Relaxed structures: P-3m1 Ta2C(01-11) on F-43m GaP(110)

5 cells of Ta2C(01-11) on 4 of GaP(110), with [5-4-13] along [1-1-1]; the film is strained by −0.9% and −3.3% in the plane and +1.9% along its normal. The learned potential PET-MAD placed the film on the substrate, for up to three pairs of terminations. DFT then relaxed up to 6 Å on each side of the interface, with the rest of the substrate held and the rest of the film rigid, and the same atoms of each slab alone.

The strained slab of P-3m1 Ta2C(01-11) alone (25 C and 50 Ta atoms), relaxed in r2SCAN+rVV10:
75
Lattice="7.6854 5.4344 0 -7.6854 5.4344 0 0 0 23.04" pbc="T T F"
C -0.761 1.012 6.606
Ta -2.298 2.484 6.637
Ta 0.777 2.485 6.637
C -5.372 6.446 6.606
C -2.297 6.446 6.606
C 0.777 6.446 6.606
C 3.851 6.446 6.606
Ta -3.835 7.919 6.637
Ta -0.76 7.919 6.637
Ta 2.314 7.919 6.637
Ta -6.909 4.996 6.997
Ta -3.835 4.996 6.997
Ta -0.76 4.996 6.997
Ta 2.314 4.997 6.997
Ta 5.388 4.997 6.997
Ta -0.76 1.283 8.919
Ta -5.372 6.717 8.92
Ta -2.297 6.717 8.92
Ta 0.777 6.717 8.919
Ta 3.851 6.717 8.919
C -6.909 5.215 9.133
C -3.835 5.215 9.133
C -0.76 5.215 9.133
C 2.314 5.215 9.133
C 5.388 5.215 9.133
Ta -2.298 3.709 9.358
Ta 0.776 3.709 9.358
Ta 3.851 3.709 9.358
Ta -0.761 9.144 9.358
Ta 2.313 9.144 9.358
Ta -6.909 5.521 11.281
Ta -3.835 5.521 11.281
Ta -0.761 5.521 11.281
Ta 2.314 5.521 11.281
Ta 5.388 5.521 11.281
C -5.372 4.004 11.519
C -2.297 4.004 11.519
C 0.777 4.004 11.519
C 3.851 4.004 11.519
C -0.76 9.438 11.519
Ta -0.761 2.49 11.759
Ta 2.313 2.49 11.759
Ta -2.298 7.924 11.759
Ta 0.776 7.924 11.759
Ta 3.85 7.924 11.759
Ta -5.372 4.295 13.703
Ta -2.298 4.295 13.703
Ta 0.776 4.295 13.703
Ta 3.85 4.295 13.703
Ta -0.761 9.73 13.703
C -3.834 2.793 13.931
C -0.76 2.793 13.931
C 2.314 2.793 13.931
C -2.297 8.228 13.931
C 0.777 8.228 13.931
Ta 0.777 1.286 14.105
Ta -3.834 6.72 14.105
Ta -0.76 6.72 14.105
Ta 2.314 6.72 14.105
Ta 5.389 6.72 14.105
Ta -3.837 2.983 16.048
Ta -0.762 2.983 16.048
Ta 2.312 2.983 16.048
Ta -2.299 8.418 16.048
Ta 0.775 8.418 16.048
C 0.776 1.513 16.392
Ta -5.372 5.518 16.39
Ta -2.298 5.518 16.39
Ta 0.776 5.518 16.39
Ta 3.85 5.518 16.39
Ta 6.924 5.518 16.39
C -3.835 6.947 16.392
C -0.761 6.947 16.392
C 2.313 6.947 16.392
C 5.388 6.947 16.392
